Relaxed structures: Im-3m Ta(110) on P63/mmc NiAs(10-10)

9 cells of Ta(110) on 4 of NiAs(10-10), with [1-11] along [2-42-3]; the film is strained by +2.9% and +1.2% in the plane and −2.3% along its normal. The learned potential PET-MAD placed the film on the substrate, for up to three pairs of terminations. DFT then relaxed up to 6 Å on each side of the interface, with the rest of the substrate held and the rest of the film rigid, and the same atoms of each slab alone.

The interface (As32Ni32Ta45), relaxed in r2SCAN+rVV10:
109
Lattice="7.1869 4.9992 0 -7.1869 4.9992 0 0 0 35.84" pbc="T T F"
As 0 1.246 6.953
As -3.594 6.245 6.953
As 0 6.245 6.953
As 3.593 6.245 6.953
Ni -1.796 2.457 8.005
Ni 1.798 2.457 8.005
Ni -5.393 5.035 8.008
Ni -1.8 5.035 8.008
Ni 1.794 5.035 8.008
Ni 5.387 5.035 8.008
Ni -1.796 7.456 8.005
Ni 1.798 7.456 8.005
As -3.595 3.748 8.802
As -0.002 3.748 8.802
As 3.592 3.748 8.802
As -0.002 8.747 8.802
As -1.797 1.249 9.996
As 1.797 1.249 9.996
As -1.797 6.249 9.996
As 1.797 6.249 9.996
Ni -3.592 2.506 10.963
Ni 0.001 2.506 10.963
Ni 3.595 2.506 10.963
Ni -3.595 4.993 10.964
Ni -0.001 4.992 10.964
Ni 3.592 4.992 10.964
Ni 0.001 7.505 10.963
Ni -0.001 9.992 10.964
As -5.39 3.749 11.991
As -1.797 3.749 11.991
As 1.797 3.749 11.991
As 5.39 3.749 11.991
As 0 1.25 13.028
As -3.593 6.249 13.028
As 0 6.249 13.028
As 3.593 6.249 13.028
Ni 5.371 4.963 13.961
Ni 1.824 7.532 13.97
Ni -1.744 2.52 14.069
Ni 1.756 2.493 14.104
Ni -5.365 5.017 14.122
Ni -1.76 5.008 14.104
Ni 1.741 4.978 14.064
Ni -1.826 7.478 14.129
As 3.575 3.699 15.026
As -3.574 3.811 15.03
As 0.001 8.738 15.107
As -0.002 3.748 15.259
As 5.507 6.159 15.999
As 1.677 6.319 16.006
As -1.927 6.222 16.226
As -5.277 6.277 16.2
Ni 3.664 5.005 16.87
Ni 3.528 7.48 16.855
Ni -7.022 5.065 17.195
Ni -0.161 7.414 17.216
Ni 0.455 2.566 17.535
Ni -0.45 4.909 17.525
Ni 3.077 2.417 17.888
Ni -3.069 5.027 17.9
As -1.807 2.988 18.029
As 5.409 3.992 18.033
As 1.816 4.475 18.031
As 1.793 8.499 18.024
Ta -0.807 1.416 19.867
Ta 3.878 4.804 19.901
Ta -4.781 5.423 19.869
Ta 0.814 6.041 19.868
Ta -2.388 7.033 19.859
Ta 3.314 7.65 19.895
Ta 0.009 8.728 19.931
Ta 1.51 3.022 20.102
Ta -1.498 4.432 20.105
Ta 0.807 0.942 22.163
Ta -2.397 2.057 22.179
Ta 3.226 2.6 22.204
Ta 5.576 4.287 22.169
Ta -3.212 4.855 22.206
Ta 2.405 5.399 22.181
Ta -0.797 6.514 22.162
Ta 1.623 8.168 22.169
Ta 0.006 3.727 22.272
Ta -0.793 1.506 24.453
Ta 1.603 3.172 24.453
Ta -1.592 4.283 24.453
Ta 3.998 4.839 24.453
Ta -4.786 5.394 24.453
Ta 0.804 5.95 24.453
Ta -2.39 7.061 24.453
Ta 3.2 7.616 24.453
Ta 0.006 8.727 24.453
Ta 0.805 0.955 26.774
Ta -2.389 2.066 26.774
Ta 3.201 2.621 26.774
Ta 0.007 3.732 26.774
Ta 5.596 4.288 26.774
Ta -3.188 4.843 26.774
Ta 2.402 5.399 26.774
Ta -0.792 6.51 26.774
Ta 1.604 8.176 26.774
Ta -0.792 1.514 28.92
Ta 1.603 3.18 28.92
Ta -1.591 4.291 28.92
Ta 3.999 4.846 28.92
Ta -4.785 5.402 28.92
Ta 0.805 5.957 28.92
Ta -2.39 7.068 28.92
Ta 3.2 7.624 28.92
Ta 0.006 8.735 28.92

The strained slab of Im-3m Ta(110) alone (Ta45), relaxed in r2SCAN+rVV10:
45
Lattice="7.1869 4.9992 0 -7.1869 4.9992 0 0 0 22.4" pbc="T T F"
Ta -0.794 1.489 6.749
Ta 1.602 3.156 6.748
Ta -1.593 4.267 6.748
Ta 3.997 4.822 6.749
Ta -4.786 5.378 6.749
Ta 0.802 5.932 6.748
Ta -2.39 7.044 6.748
Ta 3.198 7.599 6.749
Ta 0.005 8.711 6.749
Ta 0.803 0.933 8.922
Ta -2.391 2.044 8.922
Ta 3.199 2.6 8.922
Ta 0.005 3.711 8.922
Ta 5.595 4.266 8.922
Ta -3.189 4.822 8.922
Ta 2.4 5.377 8.922
Ta -0.794 6.488 8.923
Ta 1.602 8.154 8.922
Ta -0.794 1.488 11.2
Ta 1.602 3.155 11.2
Ta -1.592 4.265 11.2
Ta 3.998 4.821 11.2
Ta -4.786 5.376 11.2
Ta 0.803 5.932 11.2
Ta -2.391 7.043 11.2
Ta 3.199 7.598 11.2
Ta 0.005 8.709 11.2
Ta 0.804 0.937 13.521
Ta -2.39 2.048 13.521
Ta 3.2 2.603 13.521
Ta 0.006 3.714 13.521
Ta 5.596 4.27 13.521
Ta -3.188 4.825 13.521
Ta 2.402 5.381 13.521
Ta -0.793 6.492 13.521
Ta 1.603 8.158 13.521
Ta -0.793 1.496 15.667
Ta 1.603 3.162 15.667
Ta -1.592 4.273 15.667
Ta 3.998 4.829 15.667
Ta -4.786 5.384 15.667
Ta 0.804 5.939 15.667
Ta -2.39 7.05 15.667
Ta 3.2 7.606 15.667
Ta 0.006 8.717 15.667
